Relaxed structures: I4/mmm Sr3Ti2O7(001) on I4/mmm Cs2HgO2(001)

5 cells of Sr3Ti2O7(001) on 4 of Cs2HgO2(001), with [120] along [010]; the film is strained by +0.0% and +0.0% in the plane and +0.2% along its normal. The learned potential PET-MAD placed the film on the substrate, for up to three pairs of terminations. DFT then relaxed up to 6 Å on each side of the interface, with the rest of the substrate held and the rest of the film rigid, and the same atoms of each slab alone.

The interface (24 Cs, 12 Hg, 94 O, 30 Sr and 20 Ti atoms), relaxed in r2SCAN+rVV10:
180
Lattice="8.7154 0 0 0 8.7154 0 0 0 53.76" pbc="T T F"
Cs 2.184 2.185 6.775
Cs 6.542 2.185 6.775
Cs 2.184 6.543 6.775
Cs 6.542 6.543 6.775
O 0.009 0.009 7.333
O 4.367 0.009 7.333
O 0.009 4.367 7.333
O 4.367 4.367 7.333
Hg 0.004 0.004 9.298
Hg 4.362 0.004 9.298
Hg 0.004 4.362 9.298
Hg 4.362 4.362 9.298
O 0 0 11.266
O 4.358 0 11.266
O 0 4.358 11.266
O 4.358 4.358 11.266
Cs 2.179 2.179 11.68
Cs 6.537 2.179 11.68
Cs 2.179 6.537 11.68
Cs 6.537 6.537 11.68
Cs 0 0 14.176
Cs 4.358 0 14.176
Cs 0 4.358 14.176
Cs 4.358 4.358 14.176
O 2.179 2.179 14.589
O 6.537 2.179 14.589
O 2.179 6.537 14.589
O 6.537 6.537 14.589
Hg 2.179 2.179 16.573
Hg 6.537 2.179 16.573
Hg 2.179 6.537 16.573
Hg 6.537 6.537 16.573
O 2.179 2.179 18.556
O 6.537 2.179 18.556
O 2.179 6.537 18.556
O 6.537 6.537 18.556
Cs 0 0 18.97
Cs 4.358 0 18.97
Cs 0 4.358 18.97
Cs 4.358 4.358 18.97
Cs 2.179 2.179 21.465
Cs 6.537 2.179 21.465
Cs 2.179 6.537 21.465
Cs 6.537 6.537 21.465
O 4.361 4.359 21.749
O 4.36 0.002 21.801
O 0.004 4.362 21.802
O 0.004 0.007 22.336
Hg 4.36 4.36 23.717
Hg 4.357 0 23.766
Hg 8.711 4.351 23.768
Hg 0.007 0.004 24.298
O 8.702 4.34 25.726
O 4.36 4.362 25.664
O 4.354 8.714 25.724
Cs 6.333 2.051 26.174
Cs 2.061 2.384 26.175
Cs 6.663 6.333 26.171
Cs 2.384 6.658 26.175
O 0.009 0 26.299
Sr 0.016 0 28.929
O 6.102 0.91 29.001
O 0.942 2.628 29.001
O 4.377 4.35 29.044
O 7.814 6.081 29.001
O 2.65 7.787 29.002
Sr 3.571 1.72 29.267
Sr 7.017 3.552 29.265
Sr 1.744 5.162 29.27
Sr 5.185 6.996 29.269
O 1.766 0.858 30.94
Ti 6.151 0.875 30.924
O 7.872 1.743 30.938
Ti 0.896 2.584 30.923
Ti 4.379 4.357 30.944
Ti 7.861 6.131 30.923
O 0.883 6.961 30.943
Ti 2.605 7.84 30.923
O 6.986 7.847 30.944
O 5.264 2.615 30.99
O 2.64 3.466 30.993
O 0.02 4.352 30.962
O 6.115 5.238 30.991
O 3.492 6.089 30.992
O 4.376 8.711 30.964
O 6.136 0.863 32.92
Sr 3.515 1.738 32.943
O 0.886 2.594 32.92
Sr 6.996 3.492 32.943
O 4.378 4.352 32.942
Sr 1.761 5.22 32.944
O 7.867 6.11 32.92
Sr 5.243 6.972 32.944
O 2.619 7.844 32.92
Sr 0.021 8.713 32.925
O 1.762 0.867 34.869
Ti 6.121 0.868 34.898
O 7.864 1.739 34.869
Ti 0.892 2.611 34.898
O 5.248 2.61 34.869
O 2.635 3.482 34.869
O 0.019 4.353 34.869
Ti 4.378 4.354 34.898
O 6.121 5.225 34.869
O 3.505 6.096 34.869
Ti 7.864 6.097 34.898
O 0.891 6.968 34.869
Ti 2.635 7.84 34.898
O 6.991 7.839 34.869
O 4.378 8.711 34.869
Sr 3.506 1.739 36.67
Sr 6.992 3.482 36.67
Sr 1.763 5.225 36.67
Sr 5.249 6.968 36.67
Sr 0.02 8.711 36.67
O 6.12 0.868 36.856
O 0.891 2.611 36.856
O 4.378 4.354 36.856
O 7.864 6.097 36.856
O 2.634 7.84 36.856
O 3.506 1.737 39.151
O 6.992 3.48 39.151
O 1.763 5.223 39.151
O 5.249 6.966 39.151
O 0.02 8.71 39.151
Sr 6.121 0.867 39.337
Sr 0.892 2.61 39.337
Sr 4.378 4.353 39.337
Sr 7.864 6.096 39.337
Sr 2.635 7.839 39.337
O 1.763 0.867 41.138
Ti 3.506 1.738 41.109
O 7.863 1.738 41.138
O 5.249 2.61 41.138
O 2.634 3.481 41.138
Ti 6.992 3.481 41.109
O 0.02 4.353 41.138
Ti 1.763 5.225 41.109
O 6.12 5.224 41.138
O 3.506 6.096 41.138
O 0.89 6.967 41.138
Ti 5.249 6.968 41.109
O 6.992 7.839 41.138
Ti 0.02 8.711 41.109
O 4.377 8.71 41.138
Sr 6.129 0.87 43.062
O 3.503 1.735 43.078
Sr 0.899 2.613 43.062
O 6.989 3.478 43.078
Sr 4.386 4.356 43.062
O 1.76 5.221 43.078
Sr 7.872 6.099 43.062
O 5.246 6.964 43.078
Sr 2.643 7.842 43.062
O 0.017 8.707 43.078
O 1.761 0.864 45.045
O 7.862 1.736 45.045
O 5.247 2.607 45.045
O 2.632 3.478 45.045
O 0.018 4.35 45.045
O 6.119 5.222 45.045
O 3.504 6.093 45.045
O 0.889 6.965 45.045
O 6.99 7.836 45.045
O 4.375 8.708 45.045
Ti 0.029 0 45.085
Ti 3.515 1.744 45.085
Ti 7.001 3.487 45.085
Ti 1.772 5.23 45.085
Ti 5.258 6.973 45.085
Sr 6.131 0.873 46.791
Sr 0.902 2.616 46.791
Sr 4.388 4.359 46.791
Sr 7.874 6.102 46.791
Sr 2.645 7.845 46.791
O 3.502 1.733 46.993
O 6.988 3.476 46.993
O 1.758 5.219 46.993
O 5.245 6.962 46.993
O 0.015 8.705 46.993

The strained slab of I4/mmm Sr3Ti2O7(001) alone (70 O, 30 Sr and 20 Ti atoms), relaxed in r2SCAN+rVV10:
120
Lattice="8.7154 0 0 0 8.7154 0 0 0 32" pbc="T T F"
O 6.122 0.865 7.011
O 0.893 2.608 7.011
O 4.379 4.351 7.011
O 7.865 6.094 7.011
O 2.636 7.837 7.011
Sr 3.508 1.74 7.215
Sr 6.994 3.483 7.215
Sr 1.764 5.226 7.215
Sr 5.251 6.969 7.215
Sr 0.021 8.712 7.215
Ti 6.121 0.868 8.92
Ti 0.892 2.611 8.92
Ti 4.378 4.354 8.92
Ti 7.864 6.097 8.92
Ti 2.635 7.84 8.92
O 1.763 0.866 8.959
O 7.865 1.737 8.96
O 5.249 2.609 8.959
O 2.635 3.48 8.96
O 0.02 4.352 8.959
O 6.121 5.223 8.96
O 3.506 6.095 8.959
O 0.892 6.966 8.96
O 6.992 7.838 8.959
O 4.378 8.709 8.96
O 6.121 0.866 10.924
Sr 3.51 1.739 10.938
O 0.892 2.609 10.924
Sr 6.996 3.482 10.938
O 4.378 4.352 10.924
Sr 1.766 5.226 10.938
O 7.864 6.095 10.924
Sr 5.253 6.969 10.938
O 2.635 7.838 10.924
Sr 0.023 8.712 10.938
O 1.762 0.867 12.865
Ti 6.121 0.868 12.893
O 7.864 1.739 12.865
Ti 0.892 2.611 12.893
O 5.248 2.61 12.865
O 2.635 3.482 12.865
O 0.019 4.353 12.865
Ti 4.378 4.354 12.893
O 6.121 5.225 12.865
O 3.505 6.096 12.865
Ti 7.864 6.097 12.893
O 0.892 6.968 12.865
Ti 2.635 7.84 12.893
O 6.992 7.839 12.865
O 4.378 8.711 12.865
Sr 3.507 1.739 14.666
Sr 6.993 3.482 14.666
Sr 1.764 5.225 14.666
Sr 5.25 6.968 14.666
Sr 0.021 8.711 14.666
O 6.121 0.868 14.852
O 0.892 2.611 14.852
O 4.378 4.354 14.852
O 7.864 6.097 14.852
O 2.635 7.84 14.852
O 3.506 1.737 17.147
O 6.992 3.48 17.147
O 1.763 5.223 17.147
O 5.249 6.966 17.147
O 0.02 8.71 17.147
Sr 6.121 0.867 17.333
Sr 0.892 2.61 17.333
Sr 4.378 4.353 17.333
Sr 7.864 6.096 17.333
Sr 2.635 7.839 17.333
O 1.763 0.867 19.133
Ti 3.507 1.738 19.105
O 7.863 1.738 19.134
O 5.249 2.61 19.133
O 2.634 3.481 19.134
Ti 6.993 3.481 19.105
O 0.02 4.353 19.133
Ti 1.764 5.225 19.105
O 6.12 5.224 19.134
O 3.506 6.096 19.133
O 0.891 6.967 19.134
Ti 5.25 6.968 19.105
O 6.992 7.839 19.133
Ti 0.021 8.711 19.105
O 4.377 8.71 19.134
Sr 6.129 0.87 21.058
O 3.504 1.735 21.074
Sr 0.9 2.613 21.058
O 6.99 3.478 21.074
Sr 4.386 4.356 21.058
O 1.761 5.221 21.074
Sr 7.872 6.099 21.058
O 5.247 6.964 21.074
Sr 2.643 7.842 21.058
O 0.018 8.707 21.074
O 1.762 0.864 23.041
O 7.862 1.736 23.041
O 5.248 2.607 23.041
O 2.633 3.478 23.041
O 0.019 4.35 23.041
O 6.119 5.222 23.041
O 3.505 6.093 23.041
O 0.89 6.965 23.041
O 6.991 7.836 23.041
O 4.376 8.708 23.041
Ti 0.029 0 23.08
Ti 3.515 1.744 23.08
Ti 7.001 3.487 23.08
Ti 1.772 5.23 23.08
Ti 5.258 6.973 23.08
Sr 6.132 0.873 24.787
Sr 0.902 2.616 24.787
Sr 4.389 4.359 24.787
Sr 7.875 6.102 24.787
Sr 2.646 7.845 24.787
O 3.502 1.733 24.989
O 6.988 3.476 24.989
O 1.759 5.219 24.989
O 5.245 6.962 24.989
O 0.016 8.705 24.989
